Relaxed point defects in NbS3ClSe2W2 (R3m)

Each is one defect in a periodic cell, named by the atoms that it adds and removes. Nearby atoms may have rearranged, and its site needn't be the most stable one. Unless it was free, the lattice is the bulk crystal's, which may come from another functional.

One interstitial Nb atom (Cl9Nb10S27Se18W18, charge -1), loosely relaxed in r2SCAN+rVV10:
82
Lattice="-4.8678 -8.4313 0 4.8678 -8.4313 0 1.6226 -4.684 19.0879" pbc="T T T"
Nb 1.565 -13.899 0.049
Nb 0.029 -5.461 0.048
Nb -1.637 -8.103 0.296
S 1.597 -10.185 1.52
S 3.226 -7.38 1.52
S -1.638 -4.403 1.53
S -0.013 -1.76 1.514
S -0.056 -12.942 1.576
S -1.634 -10.153 1.589
S 1.647 -4.507 1.58
S -3.566 -7.404 1.747
S 0.298 -7.395 1.764
Nb -1.637 -6.418 2.598
Se -1.607 -14.19 4.729
Se -3.231 -11.37 4.747
Se -1.609 -8.536 4.748
Se 0.021 -17.004 4.775
Se 1.674 -14.219 4.768
Se 0.018 -11.371 4.751
Se 3.263 -11.371 4.773
Se 1.634 -8.574 4.771
Se -0.023 -5.784 4.763
W -0.002 -13.247 6.435
W 1.652 -4.814 6.431
W 1.664 -16.097 6.486
W 3.259 -13.23 6.473
W -1.61 -10.44 6.461
W 1.635 -10.44 6.464
W 4.888 -10.442 6.465
W -0.007 -7.664 6.482
W 3.256 -7.606 6.451
S 0.004 -17.001 7.981
S -1.609 -14.171 7.963
S 1.625 -14.193 7.964
S -3.223 -11.399 7.974
S 0.01 -11.398 7.973
S 3.262 -11.369 7.992
S -1.604 -8.599 8.016
S 1.648 -8.57 7.981
S 0.029 -5.761 7.962
Se 1.629 -15.938 11.067
Se 0.005 -13.129 11.067
Se 3.251 -13.129 11.068
Se -1.618 -10.319 11.065
Se 1.627 -10.317 11.065
Se 4.873 -10.317 11.065
Se 0.005 -7.506 11.068
Se 3.25 -7.506 11.068
Se 1.627 -4.697 11.07
W 0.007 -16.88 12.759
W -1.615 -14.069 12.761
W 1.628 -14.069 12.76
W -3.239 -11.258 12.759
W 0.006 -11.259 12.757
W 3.251 -11.257 12.757
W -1.615 -8.45 12.759
W 1.627 -8.45 12.759
W 0.007 -5.639 12.763
S 1.629 -15.936 14.276
S 0.005 -13.121 14.28
S 3.248 -13.121 14.28
S -1.617 -10.317 14.282
S 1.626 -10.317 14.282
S 4.872 -10.314 14.276
S 0.005 -7.506 14.282
S 3.248 -7.505 14.276
S 1.63 -4.691 14.283
Cl -0.015 -14.899 17.227
Cl 1.594 -17.668 17.303
Cl 3.194 -14.834 17.299
Cl 4.844 -12.04 17.318
Cl 3.231 -9.233 17.304
Cl 1.631 -6.409 17.309
Cl -0.024 -9.21 17.364
Cl -1.586 -12.035 17.458
Cl 1.538 -12.032 17.464
Nb 1.581 -21.426 19.042
Nb -0.019 -18.59 19.048
Nb -1.579 -15.782 19.027
Nb 1.561 -15.782 19.021
Nb 3.248 -12.998 19.037
Nb 4.842 -15.77 19.064

One interstitial Nb atom (Cl9Nb10S27Se18W18, charge -3), loosely relaxed in r2SCAN+rVV10:
82
Lattice="-4.8678 -8.4313 0 4.8678 -8.4313 0 1.6226 -4.684 19.0879" pbc="T T T"
Nb -3.102 -5.721 0.238
Nb -0.153 -5.728 0.258
S -0.029 -13.176 1.544
S -1.627 -10.455 1.519
S 1.601 -10.372 1.473
S 3.238 -7.564 1.501
S 1.645 -4.747 1.548
S 0.014 -1.939 1.469
S -3.36 -7.815 1.602
S 0.104 -7.817 1.614
S -1.635 -4.383 1.754
Nb -1.636 -6.561 2.515
Se 0.007 -16.814 4.745
Se -1.62 -13.991 4.747
Se 1.674 -14.023 4.709
Se -3.238 -11.188 4.725
Se 0.014 -11.188 4.72
Se 3.254 -11.183 4.748
Se -1.612 -8.35 4.731
Se -0.032 -5.602 4.694
Se 1.641 -8.377 4.752
W 3.276 -13.078 6.444
W 0.02 -13.045 6.44
W -1.606 -10.242 6.425
W 1.612 -10.248 6.439
W 4.89 -10.244 6.44
W 3.262 -7.426 6.446
W 1.599 -4.627 6.445
W 1.628 -15.879 6.454
W 0.012 -7.434 6.459
S -1.617 -13.969 7.949
S 0.006 -16.812 7.971
S 1.637 -13.996 7.961
S -3.219 -11.188 7.95
S -0.004 -11.188 7.956
S 3.254 -11.186 7.958
S -1.612 -8.384 7.969
S 1.643 -8.379 7.966
S 0.009 -5.57 7.986
Se 1.619 -15.898 11.022
Se -0.003 -13.09 11.036
Se 3.239 -13.087 11.025
Se -1.627 -10.275 11.028
Se 1.613 -10.273 11.023
Se 4.861 -10.279 11.03
Se -0.012 -7.466 11.021
Se 3.239 -7.47 11.033
Se 1.614 -4.659 11.037
W 0.001 -16.84 12.728
W -1.627 -14.036 12.73
W 1.627 -14.031 12.729
W -3.246 -11.219 12.728
W 0.001 -11.215 12.727
W 3.231 -11.219 12.729
W -1.627 -8.405 12.726
W 1.61 -8.409 12.728
W -0.013 -5.599 12.731
S 1.617 -15.901 14.249
S -0.003 -13.086 14.249
S 4.862 -10.283 14.242
S 3.24 -7.476 14.245
S 1.618 -4.657 14.249
S 3.237 -13.083 14.256
S -1.623 -10.277 14.252
S 1.613 -10.275 14.256
S -0.008 -7.47 14.255
Cl 1.574 -17.842 17.226
Cl 3.228 -15.053 17.24
Cl -0.01 -15.031 17.23
Cl 4.856 -12.229 17.239
Cl 3.282 -9.413 17.223
Cl 1.622 -6.621 17.242
Cl -1.625 -12.178 17.382
Cl 1.608 -12.175 17.388
Cl -0.006 -9.475 17.427
Nb 1.6 -16.015 18.981
Nb -0.007 -13.284 19.036
Nb 3.297 -13.199 18.98
Nb 4.863 -10.392 19.005
Nb 3.262 -7.59 18.98
Nb -0.007 -7.522 18.994
Nb 1.558 -4.761 18.979

One interstitial Nb atom (Cl9Nb10S27Se18W18, charge +2, atomic moments summing to 0.9 μB), relaxed in r2SCAN+rVV10:
82
Lattice="-4.8678 -8.4313 0 4.8678 -8.4313 0 1.6226 -4.684 19.0879" pbc="T T T"
Nb 0.04 -5.639 0.024
Nb -3.095 -5.753 0.232
S 0.004 -13.173 1.544
S -1.594 -10.416 1.533
S 1.625 -10.338 1.474
S 3.24 -7.554 1.493
S -0.005 -1.915 1.459
S -3.384 -7.843 1.618
S 0.117 -7.613 1.562
S 1.689 -4.711 1.55
S -1.471 -4.414 1.655
Nb -1.719 -6.532 2.586
Se -0.014 -16.839 4.701
Se -1.629 -14.033 4.672
Se 1.633 -14.034 4.7
Se -3.255 -11.212 4.676
Se -0.001 -11.208 4.675
Se 3.241 -11.202 4.7
Se -1.626 -8.391 4.708
Se 1.625 -8.407 4.697
Se -0.015 -5.606 4.692
W 1.603 -15.899 6.399
W -0.019 -13.073 6.364
W 3.244 -13.068 6.392
W -1.631 -10.288 6.368
W 1.611 -10.273 6.387
W 4.867 -10.273 6.388
W 0.006 -7.464 6.396
W 3.239 -7.454 6.387
W 1.627 -4.644 6.365
S -0.01 -16.835 7.917
S -1.625 -14.005 7.9
S 1.608 -14.013 7.896
S -3.239 -11.223 7.902
S -0.018 -11.224 7.901
S 3.241 -11.209 7.915
S -1.627 -8.416 7.898
S 1.623 -8.404 7.915
S 0.007 -5.583 7.899
Se 1.617 -15.899 11.082
Se -0.007 -13.089 11.084
Se 3.24 -13.091 11.084
Se -1.629 -10.279 11.084
Se 1.615 -10.279 11.083
Se 4.862 -10.28 11.083
Se -0.006 -7.467 11.084
Se 3.239 -7.468 11.083
Se 1.616 -4.659 11.086
W -0.004 -16.844 12.773
W -1.626 -14.033 12.776
W 1.617 -14.033 12.775
W -3.249 -11.222 12.776
W -0.005 -11.222 12.775
W 3.239 -11.222 12.774
W -1.627 -8.413 12.775
W 1.618 -8.413 12.775
W -0.004 -5.602 12.779
S 1.616 -15.9 14.291
S -0.007 -13.089 14.296
S 3.237 -13.089 14.294
S -1.628 -10.28 14.295
S 1.615 -10.279 14.294
S 4.86 -10.279 14.29
S -0.006 -7.472 14.295
S 3.241 -7.47 14.292
S 1.62 -4.657 14.296
Cl 1.585 -17.837 17.285
Cl 0.007 -15.013 17.311
Cl 3.223 -15.026 17.27
Cl 4.86 -12.207 17.268
Cl 3.224 -9.414 17.32
Cl 1.636 -6.596 17.27
Cl -1.605 -12.16 17.43
Cl 1.596 -12.185 17.368
Cl -0.029 -9.453 17.437
Nb 1.633 -16.006 18.996
Nb 3.274 -13.173 18.986
Nb 4.878 -10.362 19.004
Nb 3.281 -7.559 19.001
Nb -0.015 -7.489 18.964
Nb 1.564 -4.743 18.974
Nb 0.002 -13.217 19.079

One interstitial Nb atom (Cl9Nb10S27Se18W18, charge -2, atomic moments summing to 0.8 μB), loosely relaxed in r2SCAN+rVV10:
82
Lattice="-4.8678 -8.4313 0 4.8678 -8.4313 0 1.6226 -4.684 19.0879" pbc="T T T"
Nb -3.115 -5.729 0.24
Nb -0.147 -5.735 0.256
S -0.032 -13.18 1.55
S -1.628 -10.459 1.521
S 1.599 -10.376 1.474
S 3.239 -7.572 1.503
S 0.014 -1.948 1.469
S -3.359 -7.817 1.599
S 0.106 -7.827 1.615
S 1.649 -4.756 1.551
S -1.631 -4.387 1.756
Nb -1.627 -6.562 2.517
Se -0.001 -16.807 4.746
Se -1.614 -13.991 4.741
Se 1.67 -14.019 4.706
Se -3.239 -11.181 4.719
Se 0.011 -11.186 4.712
Se 3.253 -11.178 4.739
Se 1.64 -8.375 4.74
Se -1.613 -8.345 4.743
Se -0.022 -5.583 4.705
W 3.258 -13.068 6.438
W 0.028 -13.043 6.435
W -1.611 -10.247 6.417
W 1.61 -10.243 6.432
W 4.888 -10.244 6.434
W 0.029 -7.425 6.449
W 3.249 -7.429 6.44
W 1.613 -4.61 6.435
W 1.615 -15.857 6.45
S -1.613 -13.97 7.944
S -3.224 -11.178 7.948
S -0.007 -11.185 7.949
S -1.612 -8.376 7.948
S -0.001 -16.809 7.964
S 1.634 -13.987 7.964
S 3.25 -11.181 7.951
S 1.638 -8.379 7.965
S 0.01 -5.557 7.967
Se 1.618 -15.897 11.031
Se -0.002 -13.09 11.035
Se 3.24 -13.087 11.03
Se -1.625 -10.275 11.033
Se 1.615 -10.271 11.027
Se 4.862 -10.278 11.034
Se -0.007 -7.465 11.027
Se 3.241 -7.466 11.033
Se 1.615 -4.657 11.04
W -0.005 -16.841 12.728
W -1.624 -14.034 12.73
W 1.626 -14.027 12.729
W -3.244 -11.217 12.729
W -0.001 -11.215 12.726
W 3.233 -11.22 12.728
W -1.624 -8.41 12.726
W 1.617 -8.406 12.728
W -0.013 -5.598 12.732
S 1.617 -15.899 14.245
S 4.862 -10.282 14.243
S 3.24 -7.472 14.247
S 1.619 -4.656 14.248
S -0.002 -13.085 14.25
S 3.237 -13.083 14.256
S -1.623 -10.277 14.252
S 1.613 -10.273 14.253
S -0.005 -7.47 14.252
Cl 1.576 -17.849 17.234
Cl 3.226 -15.059 17.249
Cl -0.008 -15.035 17.24
Cl 4.858 -12.236 17.246
Cl 3.282 -9.424 17.229
Cl 1.626 -6.634 17.255
Cl -1.626 -12.182 17.394
Cl 1.608 -12.178 17.396
Cl -0.008 -9.484 17.442
Nb 1.595 -16.023 18.982
Nb -0.005 -13.284 19.04
Nb 3.296 -13.205 18.98
Nb 4.867 -10.4 19.005
Nb 3.268 -7.603 18.982
Nb -0.013 -7.533 18.999
Nb 1.56 -4.772 18.982

One interstitial W atom (Cl9Nb9S27Se18W19, charge +2), loosely relaxed in r2SCAN+rVV10:
82
Lattice="-4.8678 -8.4313 0 4.8678 -8.4313 0 1.6226 -4.684 19.0879" pbc="T T T"
Nb -1.623 -8.59 0.039
Nb -3.182 -5.709 0.288
Nb -0.048 -5.697 0.282
S 1.613 -10.34 1.483
S 3.244 -7.535 1.529
S 0.01 -1.908 1.486
S -0.056 -13.143 1.59
S -1.621 -10.472 1.551
S 1.685 -4.711 1.596
S -3.331 -7.879 1.733
S 0.082 -7.866 1.728
S -1.614 -4.27 1.833
W -1.628 -6.455 2.346
Se -1.62 -14.032 4.634
Se 1.657 -14.041 4.615
Se -3.25 -11.203 4.633
Se 0.01 -11.202 4.632
Se -1.619 -8.362 4.635
Se -0.025 -5.609 4.619
Se -0.014 -16.837 4.664
Se 3.247 -11.181 4.671
Se 1.642 -8.406 4.662
W 1.616 -15.888 6.337
W -0.003 -13.069 6.312
W 3.246 -13.067 6.332
W -1.622 -10.272 6.314
W 0.009 -7.457 6.338
W 1.628 -4.637 6.314
W 1.614 -10.269 6.354
W 4.877 -10.269 6.354
W 3.246 -7.449 6.353
S 1.619 -14.01 7.84
S -1.62 -8.404 7.843
S 0.008 -5.579 7.841
S 0.006 -16.826 7.875
S -1.619 -13.993 7.853
S -3.222 -11.22 7.856
S -0.019 -11.222 7.855
S 3.247 -11.214 7.874
S 1.621 -8.395 7.875
Se 1.619 -15.902 11.08
Se -0.005 -13.092 11.08
Se 3.242 -13.094 11.082
Se -1.627 -10.281 11.08
Se 1.617 -10.281 11.079
Se 4.864 -10.283 11.079
Se -0.005 -7.469 11.083
Se 3.241 -7.47 11.08
Se 1.617 -4.662 11.083
W -0.003 -16.847 12.772
W -1.624 -14.035 12.774
W 1.618 -14.035 12.774
W -3.246 -11.225 12.773
W -0.003 -11.225 12.772
W 3.24 -11.225 12.772
W -1.626 -8.416 12.774
W 1.62 -8.416 12.773
W -0.003 -5.605 12.779
S 1.617 -15.903 14.29
S -0.005 -13.09 14.296
S 3.236 -13.09 14.295
S -1.625 -10.283 14.295
S 1.616 -10.283 14.294
S 4.863 -10.284 14.288
S -0.004 -7.477 14.295
S 3.241 -7.473 14.29
S 1.622 -4.659 14.295
Cl 1.59 -17.841 17.306
Cl -0.005 -15.016 17.322
Cl 3.229 -15.011 17.301
Cl 4.865 -12.205 17.308
Cl 3.259 -9.418 17.314
Cl 1.636 -6.578 17.301
Cl -1.595 -12.147 17.495
Cl 1.591 -12.148 17.494
Cl -0.001 -9.486 17.572
Nb 1.614 -16.011 19.01
Nb 3.284 -13.155 19.018
Nb 6.45 -13.155 19.017
Nb 4.868 -10.363 19.029
Nb 3.256 -7.582 19.01
Nb 0.002 -7.483 18.986

One interstitial W atom (Cl9Nb9S27Se18W19, charge +4), loosely relaxed in r2SCAN+rVV10:
82
Lattice="-4.8678 -8.4313 0 4.8678 -8.4313 0 1.6226 -4.684 19.0879" pbc="T T T"
Nb 0.001 -11.265 0.07
Nb -1.62 -8.454 0.068
Nb 1.623 -8.454 0.067
Nb -3.243 -5.645 0.071
Nb 0.002 -5.645 0.071
Nb 3.248 -5.644 0.071
Nb -1.62 -2.835 0.068
Nb 1.626 -2.833 0.072
Nb 0.003 -0.024 0.068
S 0.001 -13.129 1.636
S -1.622 -10.315 1.635
S 1.625 -10.319 1.632
S -3.243 -7.51 1.636
S -0.002 -7.51 1.636
S 3.245 -7.512 1.633
S -1.622 -4.699 1.635
S 1.622 -4.699 1.636
S -0.001 -1.888 1.634
Se -0.012 -16.956 4.634
Se -1.622 -14.121 4.635
Se -1.62 -8.518 4.63
Se 1.64 -8.527 4.632
Se 1.617 -14.122 4.67
Se 3.248 -11.363 4.694
Se -3.242 -11.31 4.651
Se 0.002 -11.311 4.65
Se 0.009 -5.691 4.671
W 1.596 -16.03 6.311
W 0.029 -7.601 6.308
W 3.245 -7.568 6.341
W -0.045 -13.153 6.354
W 3.244 -13.229 6.408
W -1.621 -10.372 6.351
W 1.626 -10.376 6.356
W 4.866 -10.375 6.357
W 1.667 -4.722 6.355
S 1.515 -14.187 7.824
S 0.105 -5.759 7.82
S -0.009 -16.943 7.869
S -1.622 -14.135 7.877
S -3.236 -11.298 7.877
S -0.004 -11.298 7.878
S 3.248 -11.306 7.882
S -1.62 -8.477 7.891
S 1.634 -8.512 7.869
W 3.245 -14.673 9.235
Se 1.651 -15.793 11.089
Se 3.243 -13.078 11.14
Se 0 -13.03 11.103
Se -1.622 -10.222 11.088
Se 1.619 -10.225 11.065
Se 4.873 -10.225 11.067
Se -0.027 -7.363 11.087
Se 3.246 -7.4 11.064
Se 1.623 -4.599 11.103
W -0.005 -16.792 12.754
W -1.621 -13.976 12.789
W 1.595 -13.965 12.833
W -3.249 -11.156 12.782
W 0.008 -11.156 12.782
W 3.248 -11.139 12.762
W -1.62 -8.361 12.787
W 1.632 -8.36 12.754
W 0.032 -5.534 12.831
S 1.61 -15.863 14.301
S -0.021 -13.013 14.329
S 3.246 -13.002 14.31
S -1.622 -10.216 14.306
S 1.638 -10.202 14.294
S 4.854 -10.203 14.294
S 0.013 -7.431 14.301
S 3.245 -7.436 14.289
S 1.643 -4.582 14.329
Cl 1.621 -17.81 17.457
Cl -0.001 -15 17.453
Cl 3.245 -15 17.453
Cl -1.623 -12.188 17.456
Cl 1.622 -12.188 17.454
Cl 4.868 -12.188 17.455
Cl 0 -9.38 17.455
Cl 3.246 -9.377 17.458
Cl 1.624 -6.568 17.454

One interstitial W atom (Cl9Nb9S27Se18W19, charge +6, atomic moments summing to 1.8 μB), relaxed in r2SCAN+rVV10:
82
Lattice="-4.8678 -8.4313 0 4.8678 -8.4313 0 1.6226 -4.684 19.0879" pbc="T T T"
Nb 0.004 -16.869 0.072
Nb -1.619 -14.059 0.073
Nb 1.628 -14.058 0.072
Nb -3.242 -11.248 0.073
Nb 0.004 -11.248 0.072
Nb 3.25 -11.248 0.072
Nb -1.618 -8.437 0.072
Nb 1.627 -8.437 0.072
Nb 0.004 -5.627 0.072
S 0.003 -13.109 1.623
S -1.62 -10.299 1.623
S 1.625 -10.299 1.623
S -3.244 -7.489 1.624
S 0.002 -7.488 1.625
S 3.247 -7.489 1.624
S -1.62 -4.678 1.625
S 1.624 -4.678 1.625
S 0.002 -1.867 1.624
Se 0.025 -16.875 4.585
Se -1.572 -14.071 4.555
Se 1.632 -14.071 4.557
Se 0.028 -11.262 4.571
Se -3.214 -11.235 4.552
Se 3.268 -11.241 4.555
Se -1.612 -8.461 4.552
Se 1.664 -8.463 4.553
Se 0.029 -5.633 4.569
W 3.211 -13.086 6.227
W 0.024 -7.573 6.217
W 1.714 -4.648 6.221
W 1.657 -15.927 6.268
W 0.028 -13.116 6.275
W -1.593 -10.315 6.264
W 1.644 -10.317 6.266
W 4.892 -10.321 6.269
W 3.261 -7.496 6.267
S 0.041 -5.639 7.571
S 0.025 -16.873 7.781
S -1.588 -14.065 7.793
S 1.645 -14.071 7.799
S 0.027 -11.256 7.8
S -3.213 -11.247 7.785
S 3.27 -11.249 7.792
S -1.597 -8.452 7.779
S 1.649 -8.454 7.781
W -0.055 -5.583 9.844
Se 1.589 -15.917 11.177
Se -0.027 -13.108 11.184
Se 3.096 -13.033 11.207
Se -1.651 -10.288 11.198
Se 1.603 -10.286 11.197
Se 4.843 -10.277 11.18
Se -0.022 -7.587 11.185
Se 3.232 -7.487 11.173
Se 1.701 -4.616 11.184
W -0.023 -16.854 12.877
W -1.633 -14.083 12.892
W 1.579 -14.083 12.9
W -3.295 -11.215 12.89
W -0.022 -11.243 12.884
W 3.248 -11.205 12.899
W -1.675 -8.413 12.892
W 1.632 -8.411 12.893
W -0.027 -5.612 12.889
S 1.588 -15.923 14.431
S -0.029 -13.112 14.414
S 3.225 -13.108 14.4
S -1.651 -10.293 14.404
S 1.602 -10.289 14.408
S 4.848 -10.274 14.428
S -0.024 -7.469 14.399
S 3.233 -7.487 14.43
S 1.591 -4.68 14.395
Cl 1.624 -17.794 17.461
Cl 0.001 -14.982 17.461
Cl 3.247 -14.982 17.46
Cl -1.622 -12.173 17.459
Cl 1.624 -12.172 17.459
Cl 4.869 -12.172 17.46
Cl 0.001 -9.361 17.458
Cl 3.246 -9.362 17.461
Cl 1.624 -6.551 17.46

One interstitial W atom (Cl9Nb9S27Se18W19, charge -2), loosely relaxed in r2SCAN+rVV10:
82
Lattice="-4.8678 -8.4313 0 4.8678 -8.4313 0 1.6226 -4.684 19.0879" pbc="T T T"
Nb 4.713 -8.384 0.021
Nb 1.481 -14.008 0.076
Nb -1.773 -8.424 0.11
Nb -0.274 -5.647 0.311
S -0.097 -1.834 1.546
S -0.162 -13.066 1.596
S -1.746 -10.319 1.609
S 1.504 -10.258 1.551
S -3.502 -7.555 1.624
S 3.098 -7.442 1.576
S 1.511 -4.647 1.604
S 0.031 -7.652 1.826
S -1.868 -4.355 1.794
W -1.789 -6.468 2.534
Se -1.529 -14.091 4.734
Se 1.803 -14.135 4.725
Se -3.137 -11.285 4.741
Se 0.101 -11.274 4.73
Se -1.525 -8.408 4.677
Se 0.073 -5.685 4.707
Se 0.106 -16.914 4.758
Se 3.358 -11.27 4.762
Se 1.728 -8.468 4.756
W 1.759 -16.007 6.448
W 0.098 -13.151 6.415
W 3.39 -13.146 6.449
W -1.516 -10.332 6.449
W 1.711 -10.341 6.442
W 0.081 -7.54 6.447
W 3.351 -7.513 6.44
W 1.736 -4.718 6.449
W 4.991 -10.348 6.456
S 1.736 -14.099 7.926
S 0.102 -16.905 7.966
S -1.502 -14.076 7.953
S -3.123 -11.286 7.971
S 0.098 -11.304 7.952
S 3.349 -11.274 7.967
S -1.507 -8.486 7.989
S 1.728 -8.471 7.955
S 0.122 -5.671 7.966
Se -1.595 -10.304 11.047
Se 1.651 -10.304 11.049
Se 4.895 -10.305 11.048
Se 1.652 -15.926 11.05
Se 0.029 -13.114 11.051
Se 3.273 -13.114 11.051
Se 0.026 -7.493 11.05
Se 3.271 -7.493 11.054
Se 1.65 -4.683 11.053
W 0.029 -16.87 12.747
W -1.592 -14.056 12.747
W 1.65 -14.057 12.747
W -3.218 -11.244 12.745
W 0.029 -11.246 12.744
W 3.274 -11.244 12.746
W -1.591 -8.434 12.747
W 1.645 -8.436 12.749
W 0.027 -5.628 12.75
S 1.648 -15.924 14.267
S 0.027 -13.109 14.27
S 3.267 -13.11 14.268
S -1.595 -10.304 14.269
S 1.647 -10.306 14.269
S 4.895 -10.306 14.265
S 0.024 -7.495 14.275
S 3.271 -7.493 14.264
S 1.65 -4.68 14.268
Cl 1.523 -17.737 17.325
Cl -0.097 -14.906 17.332
Cl 3.13 -14.933 17.344
Cl 4.728 -12.125 17.332
Cl 3.204 -9.294 17.262
Cl 1.517 -6.518 17.339
Cl -1.76 -12.127 17.404
Cl 1.458 -12.061 17.523
Cl -0.089 -9.36 17.478
Nb 1.497 -15.895 19.069
Nb 4.762 -15.875 19.076
Nb 3.149 -13.085 19.069
Nb 4.737 -10.267 19.057
Nb 3.16 -7.498 19.051

One interstitial W atom (Cl9Nb9S27Se18W19, charge -4), loosely relaxed in r2SCAN+rVV10:
82
Lattice="-4.8678 -8.4313 0 4.8678 -8.4313 0 1.6226 -4.684 19.0879" pbc="T T T"
Nb -1.617 -8.404 0.172
Nb -3.138 -5.675 0.191
Nb -0.041 -5.657 0.199
S 1.643 -10.322 1.507
S 3.269 -7.526 1.523
S 0.038 -1.895 1.507
S 0 -13.12 1.576
S -1.593 -10.358 1.59
S 1.685 -4.689 1.586
S 0.232 -7.668 1.752
S -3.437 -7.638 1.769
S -1.605 -4.401 1.79
W -1.589 -6.541 2.483
Se 1.676 -14.097 4.616
Se -1.633 -8.382 4.643
Se -0.081 -5.67 4.644
Se -0.026 -16.867 4.713
Se -1.636 -14.042 4.701
Se -3.258 -11.247 4.695
Se -0.016 -11.245 4.693
Se 3.228 -11.228 4.714
Se 1.616 -8.442 4.721
W 1.628 -15.936 6.395
W -0.003 -13.113 6.408
W 3.216 -13.137 6.387
W -1.637 -10.289 6.405
W 1.58 -10.308 6.411
W 4.872 -10.301 6.408
W -0.041 -7.516 6.407
W 3.228 -7.466 6.404
W 1.587 -4.692 6.396
S -0.017 -16.858 7.919
S 1.609 -14.067 7.918
S -1.643 -14.019 7.913
S -3.25 -11.257 7.915
S -0.033 -11.252 7.927
S 3.228 -11.247 7.917
S -1.647 -8.439 7.946
S 1.607 -8.434 7.925
S -0.03 -5.631 7.913
Se 1.615 -15.901 11.006
Se -0.016 -13.094 11.02
Se 3.233 -13.092 11.01
Se -1.631 -10.288 11.013
Se 1.605 -10.28 11.011
Se 4.852 -10.287 11.023
Se -0.025 -7.472 11.013
Se 3.235 -7.482 11.028
Se 1.606 -4.662 11.023
W 0.01 -16.841 12.724
W -1.639 -14.041 12.721
W 1.621 -14.034 12.72
W -3.25 -11.229 12.719
W -0.001 -11.221 12.718
W 3.218 -11.228 12.721
W -1.644 -8.408 12.721
W 1.599 -8.42 12.724
W -0.018 -5.598 12.725
S -0.013 -13.092 14.243
S -1.628 -10.286 14.245
S 4.855 -10.289 14.233
S -0.018 -7.472 14.249
S 3.237 -7.484 14.235
S 1.613 -4.662 14.247
S 1.613 -15.897 14.251
S 3.231 -13.088 14.255
S 1.606 -10.283 14.252
Cl 1.598 -17.78 17.252
Cl 0.025 -14.966 17.264
Cl 3.272 -15.002 17.299
Cl 4.904 -12.194 17.299
Cl 3.295 -9.366 17.263
Cl 1.654 -6.562 17.305
Cl -1.56 -12.141 17.43
Cl 1.598 -12.142 17.454
Cl 0.03 -9.426 17.451
Nb 0.026 -18.764 19.035
Nb -1.553 -15.965 19.024
Nb 1.622 -15.954 19.026
Nb -3.212 -13.129 19.05
Nb 3.294 -13.144 19.03
Nb 0.027 -7.518 19.049

One interstitial W atom (Cl9Nb9S27Se18W19, charge +1, atomic moments summing to 0.9 μB), loosely relaxed in r2SCAN+rVV10:
82
Lattice="-4.8678 -8.4313 0 4.8678 -8.4313 0 1.6226 -4.684 19.0879" pbc="T T T"
Nb -1.62 -8.609 0.021
Nb -3.187 -5.738 0.291
Nb -0.038 -5.723 0.283
S 1.616 -10.37 1.491
S 3.245 -7.563 1.539
S 0.009 -1.94 1.492
S -0.054 -13.158 1.596
S -1.62 -10.47 1.554
S 1.686 -4.722 1.604
S -3.356 -7.862 1.694
S 0.11 -7.844 1.684
S -1.607 -4.319 1.838
W -1.629 -6.508 2.339
Se 1.645 -14.009 4.642
Se -1.623 -8.338 4.646
Se -0.022 -5.577 4.644
Se -0.015 -16.814 4.675
Se -1.622 -14.007 4.659
Se -3.252 -11.187 4.651
Se 0.008 -11.186 4.652
Se 3.245 -11.168 4.683
Se 1.638 -8.383 4.675
W -0.005 -13.049 6.345
W -1.625 -10.25 6.33
W 1.626 -4.617 6.344
W 1.612 -15.862 6.355
W 3.243 -13.049 6.357
W 1.613 -10.247 6.368
W 4.875 -10.248 6.367
W 0.008 -7.432 6.354
W 3.244 -7.431 6.371
S 0.003 -16.807 7.889
S -1.622 -13.981 7.878
S 1.618 -13.992 7.868
S -3.225 -11.192 7.873
S -0.02 -11.193 7.873
S 3.245 -11.189 7.888
S -1.623 -8.38 7.857
S 1.619 -8.375 7.889
S 0.005 -5.561 7.867
Se 1.619 -15.9 11.065
Se -0.004 -13.09 11.066
Se 3.242 -13.092 11.068
Se -1.627 -10.279 11.065
Se 1.618 -10.28 11.064
Se 4.864 -10.281 11.065
Se -0.005 -7.468 11.067
Se 3.241 -7.469 11.065
Se 1.618 -4.66 11.068
W -0.002 -16.845 12.756
W -1.624 -14.034 12.759
W 1.619 -14.033 12.758
W -3.246 -11.223 12.758
W -0.003 -11.223 12.757
W 3.241 -11.223 12.757
W -1.625 -8.414 12.758
W 1.62 -8.414 12.757
W -0.002 -5.603 12.764
S 1.618 -15.902 14.275
S -0.004 -13.088 14.281
S 3.237 -13.089 14.28
S -1.624 -10.281 14.28
S 1.616 -10.281 14.279
S 4.863 -10.283 14.274
S -0.004 -7.475 14.28
S 3.242 -7.472 14.275
S 1.623 -4.658 14.28
Cl 1.589 -17.858 17.305
Cl -0.002 -15.037 17.305
Cl 3.234 -15.048 17.298
Cl 4.867 -12.219 17.295
Cl 3.268 -9.432 17.307
Cl 1.632 -6.616 17.297
Cl -1.606 -12.172 17.486
Cl 1.607 -12.172 17.483
Cl -0.001 -9.516 17.564
Nb 1.613 -16.026 19.013
Nb 3.297 -13.193 19.017
Nb 4.87 -10.384 19.041
Nb 3.26 -7.597 19.011
Nb 0.001 -7.52 18.993
Nb 1.573 -4.762 19.016
